Relaxed structures from a DFT study of randomly placed interstitial H atoms in Co (P63/mmc); 6.2 per 100 lattice sites, begun with parallel moments

They can include metastable forms, forms that only their symmetry keeps from distorting, and reference structures, such as a clean host or a free molecule. Many lattices were held, and may come from another functional. Learned potentials proposed many of the starting structures, and made any amorphous part.

A periodic cell (192 Co and 12 H atoms, net moment 294.9 μB), relaxed in PBEsol with the lattice free:
204
Lattice="11.0824 2.1309 3.9683 4.925 -0.0015 -11.9027 -2.467 12.8081 -0.0002" pbc="T T T"
Co 4.922 1.418 -10.914
Co 7.357 1.405 -10.89
Co 6.149 3.551 -10.912
Co 4.953 5.677 -10.897
Co 6.15 7.831 -10.916
Co 3.695 7.863 -10.893
Co 4.892 9.958 -10.898
Co 3.681 12.099 -10.911
Co 7.355 7.1 -8.966
Co 9.88 7.121 -8.957
Co 11.058 9.269 -8.957
Co 3.698 0.708 -8.926
Co 6.149 0.706 -8.926
Co 4.933 2.834 -8.928
Co 7.382 2.842 -8.925
Co 9.861 2.84 -8.927
Co 12.317 2.842 -8.932
Co 8.624 4.943 -8.946
Co 3.725 4.983 -8.943
Co 6.155 4.966 -8.927
Co 11.095 4.964 -8.929
Co 2.457 7.129 -8.925
Co 4.916 7.117 -8.928
Co 3.682 9.26 -8.925
Co 6.119 9.27 -8.948
Co 8.641 9.278 -8.95
Co 2.46 11.387 -8.925
Co 4.915 11.392 -8.924
Co 7.384 11.396 -8.93
Co 9.851 11.39 -8.934
Co 6.151 13.517 -8.924
Co 8.621 13.518 -8.931
H 8.619 6.393 -7.933
H 7.377 8.543 -7.939
H 12.312 8.532 -7.948
Co 7.355 1.403 -6.96
Co 9.872 1.407 -6.965
Co 8.62 3.573 -6.956
Co 4.953 5.678 -6.954
Co 3.684 7.863 -6.961
Co 8.591 12.083 -6.963
Co 11.104 12.088 -6.968
Co 9.852 14.26 -6.966
Co 4.92 1.414 -6.939
Co 3.72 3.525 -6.918
Co 6.151 3.55 -6.939
Co 13.548 3.548 -6.948
Co 11.09 3.552 -6.943
Co 2.432 5.706 -6.94
Co 7.364 5.667 -6.91
Co 9.881 5.667 -6.918
Co 12.316 5.672 -6.942
Co 14.783 5.672 -6.945
Co 6.121 7.823 -6.917
Co 8.634 7.839 -6.898
Co 11.062 7.812 -6.923
Co 13.546 7.793 -6.908
Co 2.452 9.968 -6.939
Co 4.912 9.972 -6.937
Co 7.375 9.996 -6.919
Co 9.849 9.969 -6.939
Co 12.307 9.997 -6.925
Co 1.228 12.099 -6.939
Co 3.684 12.092 -6.942
Co 6.145 12.093 -6.942
Co 13.539 12.102 -6.947
Co 12.317 14.233 -6.948
H 9.853 12.814 -5.951
H 8.612 2.119 -5.942
H 3.692 6.404 -5.941
Co 3.691 0.71 -4.96
Co 6.148 0.702 -4.956
Co 2.458 2.834 -4.955
Co 4.926 2.834 -4.954
Co 12.315 2.844 -4.953
Co 13.548 4.935 -4.98
Co 11.081 4.965 -4.952
Co 9.848 7.076 -4.963
Co 12.287 7.112 -4.974
Co 1.223 9.258 -4.963
Co 3.686 9.26 -4.955
Co 6.144 9.256 -4.95
Co 8.586 9.268 -4.966
Co 11.1 9.265 -4.972
Co -0.007 11.389 -4.962
Co 2.458 11.385 -4.963
Co 4.918 11.382 -4.958
Co 12.313 11.388 -4.952
Co 7.359 2.855 -4.93
Co 9.873 2.858 -4.928
Co 3.695 4.945 -4.93
Co 1.222 4.972 -4.948
Co 6.157 4.972 -4.945
Co 8.616 4.976 -4.944
Co 2.431 7.134 -4.936
Co 4.943 7.131 -4.928
Co 7.374 7.106 -4.947
Co 7.374 11.386 -4.948
Co 9.845 11.364 -4.933
Co 6.146 13.486 -4.929
Co 8.594 13.531 -4.927
Co 11.107 13.536 -4.932
H 13.546 6.375 -3.966
H 9.839 8.536 -3.956
Co 2.459 1.416 -2.981
Co 4.928 1.414 -2.979
Co 7.384 1.418 -2.968
Co 3.693 3.547 -2.977
Co 11.08 3.547 -2.964
Co 13.543 3.539 -2.969
Co 1.227 3.553 -2.977
Co 6.157 3.553 -2.97
Co 8.617 3.554 -2.965
Co 2.457 5.688 -2.976
Co 4.93 5.686 -2.973
Co 7.385 5.685 -2.968
Co 9.846 5.676 -2.96
Co 1.225 7.832 -2.985
Co 3.69 7.835 -2.976
Co 6.155 7.831 -2.972
Co -0.007 9.966 -2.985
Co 2.461 9.963 -2.985
Co 4.92 9.964 -2.977
Co 7.374 9.967 -2.965
Co 12.304 9.973 -2.97
Co 1.228 12.095 -2.988
Co 3.693 12.095 -2.98
Co 6.149 12.094 -2.968
Co 8.609 12.099 -2.965
Co 11.078 12.1 -2.967
Co 7.38 14.228 -2.963
Co 9.844 14.23 -2.967
Co 12.284 5.662 -2.945
Co 8.586 7.808 -2.943
Co 11.095 7.81 -2.941
Co 9.843 9.993 -2.946
Co 1.222 0.707 -0.998
Co 3.695 0.684 -1.024
Co -0.001 2.837 -0.995
Co 7.396 2.841 -0.987
Co 9.852 2.841 -0.984
Co 12.312 2.841 -0.989
Co 2.434 2.854 -1.017
Co 4.958 2.852 -1.014
Co 3.698 4.95 -1.022
Co 1.23 4.972 -1.004
Co 6.169 4.973 -0.994
Co 8.621 4.974 -0.988
Co 11.078 4.97 -0.985
Co 0.02 7.13 -1.023
Co 2.44 7.128 -1.021
Co 4.957 7.129 -1.016
Co 7.39 7.109 -0.989
Co 9.849 7.105 -0.986
Co 1.228 9.229 -1.024
Co 11.076 9.248 -0.988
Co -1.242 9.261 -1.007
Co 3.699 9.255 -1.004
Co 6.157 9.254 -0.996
Co 8.612 9.25 -0.989
Co -0.034 11.404 -1.023
Co 2.491 11.402 -1.021
Co 4.928 11.387 -0.996
Co 7.386 11.388 -0.991
Co 9.846 11.391 -0.988
Co 3.703 13.514 -0.997
Co 6.155 13.517 -0.986
Co 8.615 13.519 -0.989
H 3.694 2.12 -0.008
H -1.228 6.4 -0.013
H 3.702 6.401 -0.012
H 1.228 10.676 -0.018
Co 4.957 1.407 1.012
Co 7.397 1.421 0.988
Co 11.082 3.55 0.992
Co 3.697 3.573 1.01
Co 6.17 3.554 0.993
Co 8.624 3.552 0.991
Co 2.439 5.672 1.001
Co 4.964 5.673 1.005
Co 7.397 5.684 0.988
Co 9.853 5.682 0.99
Co 6.166 7.831 0.983
Co 8.622 7.822 0.981
Co 11.083 7.821 0.985
Co 3.701 7.858 1.001
Co 2.486 9.956 1.003
Co 4.93 9.969 0.981
Co 7.385 9.97 0.978
Co 9.85 9.967 0.98
Co 1.228 12.123 1.013
Co 3.702 12.098 0.988
Co 6.156 12.1 0.984
Co 8.616 12.101 0.986
Co 7.387 14.229 0.991
Co 9.843 14.229 0.985
Co 7.387 7.074 2.945
Co 9.86 7.071 2.945
Co 8.618 9.28 2.924
Co 9.854 2.84 2.972
Co 8.623 4.968 2.973
Co 7.386 11.398 2.964
Co 6.159 13.524 2.969
Co 8.614 13.52 2.972

A periodic cell (192 Co and 12 H atoms, net moment 296.3 μB), relaxed in PBEsol with the lattice free:
204
Lattice="1.2323 -2.1353 11.9067 -11.0808 -6.3979 0.0004 6.1551 -10.6615 -3.9656" pbc="T T T"
Co -4.929 -15.625 -2.974
Co -2.472 -15.624 -2.968
Co -3.695 -13.5 -2.973
Co -1.241 -13.502 -2.967
Co 1.219 -13.501 -2.963
Co 4.927 -11.362 -2.974
Co 3.699 -9.23 -2.972
Co -0.036 -11.388 -2.941
Co 2.487 -11.378 -2.941
Co -3.671 -16.325 -1.008
Co -4.923 -14.205 -0.991
Co -2.466 -14.21 -0.985
Co -0.009 -14.21 -0.977
Co -6.151 -12.086 -0.992
Co -3.694 -12.086 -0.988
Co -1.24 -12.087 -0.98
Co 1.224 -12.079 -0.976
Co 3.686 -12.076 -0.98
Co -7.385 -9.96 -0.994
Co -4.926 -9.964 -0.994
Co -2.466 -9.962 -0.992
Co -0.007 -9.953 -0.981
Co 2.463 -9.947 -0.983
Co 4.898 -9.93 -1.009
Co -6.158 -7.864 -1.019
Co -3.686 -7.865 -1.022
Co -1.226 -7.831 -0.999
Co 1.237 -7.82 -0.988
Co 3.7 -7.816 -0.993
Co -2.43 -5.679 -1.022
Co 0.008 -5.689 -1.002
Co 2.471 -5.684 -0.997
Co 1.234 -3.553 -0.999
H 6.15 -10.653 0.005
H -6.16 -6.405 -0.001
H -3.685 -6.415 -0.015
Co -4.923 -15.601 1.019
Co -2.46 -15.627 1.002
Co -6.148 -13.502 0.993
Co -3.691 -13.501 0.997
Co -1.236 -13.507 1
Co 1.224 -13.502 1.004
Co -7.373 -11.376 0.984
Co -4.922 -11.379 0.993
Co -2.466 -11.378 0.995
Co -0.006 -11.379 0.995
Co 2.456 -11.374 0.997
Co 4.898 -11.386 1.019
Co -6.152 -9.257 0.993
Co -3.693 -9.259 0.996
Co -1.235 -9.256 0.989
Co 1.229 -9.253 0.988
Co -8.616 -9.246 0.99
Co 3.691 -9.238 0.996
Co -9.855 -7.106 0.991
Co -7.414 -7.121 1.017
Co -4.923 -7.143 1.033
Co -2.439 -7.141 1.008
Co -0.018 -7.132 0.965
Co 2.498 -7.126 0.965
Co -3.721 -4.956 0.995
Co -1.2 -4.981 0.963
Co -6.168 -4.938 1.022
Co 1.241 -4.945 0.962
Co -2.455 -2.808 0.974
Co 0.009 -2.836 0.986
H 1.245 -6.402 1.966
H -2.458 -4.256 1.99
Co -3.691 -16.345 2.987
Co -1.235 -16.341 2.982
Co -4.92 -14.214 2.983
Co -2.466 -14.217 2.982
Co -0.007 -14.217 2.981
Co 2.455 -14.213 2.977
Co -6.147 -12.09 2.977
Co -3.694 -12.09 2.979
Co -1.239 -12.092 2.974
Co 1.227 -12.088 2.973
Co 3.693 -12.082 2.975
Co 6.156 -12.084 2.986
Co -7.381 -9.984 2.957
Co -4.917 -9.965 2.977
Co -2.465 -9.964 2.976
Co -0.006 -9.964 2.968
Co 2.468 -9.957 2.97
Co 4.93 -9.95 2.979
Co -1.234 -7.866 2.96
Co 1.24 -7.855 2.985
Co -8.641 -7.807 2.959
Co -6.131 -7.811 2.966
Co -3.697 -7.839 2.984
Co 3.71 -7.821 2.976
Co -7.392 -5.675 2.985
Co -4.937 -5.686 2.995
Co -2.496 -5.705 2.986
Co 0.009 -5.658 2.979
Co 2.496 -5.672 2.993
Co 1.232 -3.55 2.978
Co -3.724 -3.532 3.009
Co -1.207 -3.529 3.001
Co -0.001 -1.446 2.958
H -7.385 -8.541 3.983
H -1.235 -6.41 3.976
Co 3.697 -13.477 4.937
Co -0.037 -11.394 4.935
Co 2.486 -11.392 4.933
Co 3.733 -9.251 4.937
Co 1.206 -9.232 4.922
Co 2.473 -7.078 4.942
Co -3.699 -17.763 4.965
Co -4.916 -15.634 4.967
Co -2.465 -15.634 4.967
Co -0.006 -15.634 4.964
Co -6.142 -13.502 4.961
Co -3.691 -13.507 4.966
Co -1.239 -13.512 4.963
Co 1.217 -13.513 4.953
Co -7.377 -11.38 4.967
Co -4.922 -11.381 4.961
Co -2.47 -11.38 4.96
Co 4.935 -11.369 4.963
Co -8.642 -9.259 4.988
Co -6.124 -9.26 4.986
Co -1.244 -9.251 4.963
Co -3.693 -9.25 4.964
Co -9.829 -7.115 4.992
Co -7.386 -7.076 4.988
Co -4.921 -7.107 4.971
Co -2.491 -7.131 4.993
Co 0.02 -7.122 4.988
Co -6.158 -4.971 4.965
Co -3.706 -4.972 4.972
Co 1.24 -4.97 4.968
Co -1.231 -4.945 4.99
Co -2.468 -2.84 4.97
Co 0.002 -2.843 4.971
H 1.223 -10.672 5.949
H 2.476 -8.525 5.956
Co -3.693 -16.343 6.95
Co -4.918 -14.214 6.948
Co -2.467 -14.216 6.948
Co -0.018 -14.223 6.948
Co 2.431 -14.234 6.949
Co -6.151 -12.085 6.946
Co -3.697 -12.089 6.942
Co -1.247 -12.093 6.947
Co 3.728 -12.066 6.933
Co 6.159 -12.078 6.948
Co -7.386 -9.961 6.948
Co -4.921 -9.96 6.944
Co -2.468 -9.958 6.944
Co -6.154 -7.819 6.944
Co -3.699 -7.826 6.945
Co -1.236 -7.824 6.948
Co -4.933 -5.688 6.941
Co -2.468 -5.688 6.947
Co 0.004 -5.684 6.948
Co 1.227 -3.558 6.95
Co -1.229 -3.548 6.948
Co -1.238 -16.338 6.952
Co 1.192 -12.104 6.95
Co 2.49 -9.959 6.99
Co -0.038 -9.943 6.973
Co 4.942 -9.949 6.95
Co -8.623 -7.819 6.951
Co 1.211 -7.798 6.976
Co 3.729 -7.801 6.972
Co 2.467 -5.68 6.951
H 2.459 -12.797 7.953
Co -4.919 -15.635 8.932
Co -6.145 -13.506 8.934
Co -3.692 -13.51 8.93
Co -1.238 -13.51 8.934
Co -7.379 -11.385 8.926
Co -4.92 -11.386 8.926
Co -2.465 -11.384 8.924
Co -0.015 -11.377 8.94
Co -8.645 -9.261 8.909
Co -6.13 -9.262 8.902
Co -3.69 -9.25 8.919
Co -1.232 -9.246 8.926
Co 1.228 -9.242 8.938
Co 3.705 -9.238 8.939
Co -7.39 -7.074 8.907
Co -4.925 -7.103 8.916
Co -2.458 -7.114 8.917
Co 0.005 -7.11 8.929
Co 2.469 -7.107 8.934
Co -3.723 -4.994 8.902
Co -1.198 -4.991 8.903
Co 1.238 -4.98 8.929
Co 0.008 -2.838 8.929
Co 2.463 -11.346 8.967
H -7.396 -8.537 9.91
H -2.457 -4.268 9.904
Co -7.393 -9.991 10.932
Co -8.647 -7.802 10.935
Co -6.162 -7.787 10.913
Co -3.695 -7.796 10.865
Co -4.936 -5.68 10.915
Co -2.46 -5.709 10.928
Co 0.014 -5.688 10.911
Co 1.229 -3.557 10.915
Co -1.195 -3.538 10.93

A periodic cell (192 Co and 12 H atoms, net moment 296.4 μB), relaxed in PBEsol with the lattice free:
204
Lattice="-4.9299 8.5391 7.9365 -4.9294 -8.5389 7.9366 9.8594 -0.0003 7.9366" pbc="T T T"
Co -0.007 -1.428 2.98
Co -1.237 0.705 2.989
Co 1.203 0.724 2.969
H 2.458 -0.01 3.974
Co -2.459 -2.809 4.93
Co 0.011 -2.843 4.957
Co -1.233 -0.709 4.965
Co 1.203 -0.728 4.993
Co 3.695 -0.747 5.01
Co -2.464 1.418 4.966
Co -0.01 1.426 4.976
Co 2.45 1.456 4.996
Co -1.229 3.552 4.977
H -2.445 -4.262 5.94
Co 1.239 -3.558 6.94
Co -2.459 -1.411 6.941
Co 0 -1.421 6.948
Co -3.694 0.714 6.94
Co -1.232 0.713 6.948
Co -2.455 -5.711 6.97
Co -3.715 -3.538 6.955
Co -1.194 -3.542 6.961
Co 2.46 -1.43 6.952
Co 4.93 -1.435 6.954
Co 1.225 0.714 6.957
Co 3.685 0.71 6.96
Co 6.151 0.676 6.974
Co -2.457 2.841 6.955
Co 0 2.844 6.957
Co 2.457 2.848 6.958
Co -3.674 4.989 6.973
Co -1.227 4.974 6.953
Co -2.463 -7.112 8.935
Co -3.689 -4.987 8.938
Co -1.223 -4.983 8.93
Co 1.237 -4.981 8.916
Co -4.925 -2.87 8.891
Co -2.429 -2.857 8.909
Co 0.007 -2.844 8.925
Co 2.472 -2.846 8.92
Co 4.929 -2.848 8.925
Co -3.684 -0.672 8.901
Co -1.225 -0.702 8.925
Co 1.233 -0.706 8.929
Co 3.699 -0.711 8.931
Co 6.158 -0.719 8.939
Co 8.626 -0.723 8.941
Co -4.925 1.427 8.926
Co -2.461 1.429 8.93
Co -0.002 1.425 8.933
Co 2.46 1.421 8.934
Co 4.919 1.418 8.941
Co -3.691 3.555 8.933
Co -1.231 3.556 8.934
Co 1.228 3.556 8.935
Co 3.687 3.555 8.938
Co -4.928 5.693 8.937
Co -2.461 5.683 8.938
Co -0.001 5.685 8.93
Co -3.702 7.819 8.937
Co -4.909 -7.133 8.962
Co 7.365 1.401 8.964
H -3.68 -2.135 9.92
Co -1.234 -7.803 10.872
Co -4.926 -5.695 10.93
Co -2.464 -5.687 10.918
Co -0.002 -5.683 10.901
Co 2.466 -5.689 10.894
Co -3.688 -3.591 10.949
Co -1.231 -3.562 10.915
Co 1.237 -3.581 10.88
Co 3.703 -3.555 10.9
Co 6.16 -3.544 10.898
Co -2.435 -1.403 10.938
Co -0.023 -1.401 10.888
Co 2.493 -1.403 10.884
Co 4.93 -1.421 10.91
Co 7.395 -1.419 10.914
Co -6.149 0.725 10.908
Co -3.689 0.725 10.917
Co -1.231 0.72 10.913
Co 1.23 0.721 10.909
Co 3.695 0.714 10.912
Co 6.155 0.708 10.922
Co -4.92 2.848 10.905
Co -2.461 2.849 10.913
Co 0 2.847 10.914
Co 2.459 2.842 10.912
Co 4.924 2.838 10.916
Co 7.393 2.838 10.926
Co -6.156 4.986 10.907
Co -3.698 4.975 10.916
Co -1.23 4.972 10.916
Co 1.231 4.973 10.913
Co 3.682 4.976 10.913
Co -2.474 7.075 10.895
Co 0.007 7.072 10.887
Co -6.162 -3.594 10.955
Co -4.922 -1.391 10.957
H 1.231 -2.129 11.894
H 0.006 8.522 11.897
Co -0.03 -7.097 12.898
Co 2.489 -7.128 12.87
Co -3.699 -4.981 12.912
Co -1.244 -4.974 12.899
Co 1.227 -4.953 12.868
Co 3.694 -4.971 12.882
Co 6.136 -4.956 12.885
Co -7.389 -2.856 12.91
Co -4.926 -2.852 12.915
Co -0.031 -2.854 12.912
Co 2.491 -2.854 12.906
Co -2.467 -2.844 12.906
Co 4.926 -2.833 12.883
Co -6.126 -0.722 12.892
Co -3.687 -0.704 12.908
Co -1.235 -0.7 12.901
Co 1.232 -0.677 12.912
Co 3.703 -0.702 12.893
Co 6.162 -0.708 12.894
Co -7.361 1.434 12.891
Co -4.912 1.427 12.894
Co -2.46 1.428 12.895
Co -0.001 1.43 12.892
Co 2.463 1.425 12.89
Co 4.928 1.417 12.892
Co -6.119 3.549 12.868
Co 3.667 3.539 12.874
Co 6.188 3.534 12.884
Co -3.689 3.557 12.893
Co -1.232 3.557 12.894
Co 1.229 3.554 12.893
Co -2.465 5.679 12.902
Co 0 5.677 12.902
Co 2.457 5.688 12.896
Co 4.921 5.715 12.882
Co 1.258 7.8 12.92
H 1.226 -6.407 13.896
H -7.389 -0.011 13.905
H 4.923 4.259 13.894
Co 3.695 -7.868 14.868
Co -0.036 -5.675 14.911
Co 2.462 -5.656 14.883
Co 4.949 -5.678 14.865
Co -3.696 -3.562 14.889
Co -1.244 -3.558 14.883
Co 1.222 -3.553 14.875
Co 3.7 -3.552 14.866
Co -7.392 -1.457 14.915
Co -4.918 -1.431 14.892
Co -2.463 -1.422 14.883
Co -0.009 -1.417 14.874
Co 2.467 -1.415 14.867
Co 4.931 -1.412 14.869
Co -8.647 0.719 14.908
Co -6.125 0.725 14.908
Co -3.688 0.713 14.878
Co -1.231 0.715 14.873
Co 1.231 0.721 14.869
Co 3.696 0.716 14.871
Co -4.915 2.847 14.877
Co -2.462 2.848 14.87
Co -0.002 2.849 14.87
Co 2.456 2.845 14.876
Co 4.929 2.812 14.904
Co -1.232 4.98 14.876
Co 1.228 4.978 14.88
Co 3.667 4.994 14.904
Co 2.461 7.107 14.89
Co 4.922 7.111 14.895
H 3.689 -6.418 15.88
Co -0.037 -2.863 16.839
Co 2.46 -2.875 16.821
Co 1.221 -0.677 16.826
Co 3.698 -0.67 16.83
Co -0.005 1.429 16.847
Co -1.236 3.562 16.849
Co 1.22 -4.987 16.873
Co 3.7 -4.964 16.894
Co -2.474 -2.848 16.867
Co -6.157 -0.721 16.866
Co -3.694 -0.715 16.86
Co -1.244 -0.707 16.851
Co -4.918 1.429 16.859
Co -2.46 1.427 16.851
Co 2.469 1.43 16.85
Co 1.23 3.563 16.85
Co 3.7 3.559 16.86
Co 2.461 5.692 16.867
H 1.222 -2.14 17.846
H 3.695 -2.134 17.859
Co -2.465 -1.432 18.842
Co -3.668 0.722 18.818
Co -1.236 0.708 18.832
Co 1.229 0.693 18.814
Co -0.032 2.864 18.808
Co 2.494 2.866 18.81
Co 1.224 -3.593 18.875
Co -0.035 -1.409 18.861
Co 2.462 -1.396 18.89
H 1.23 2.136 19.821
Co -1.24 -0.719 20.833
Co 1.201 -0.729 20.824
Co -0.031 1.408 20.844
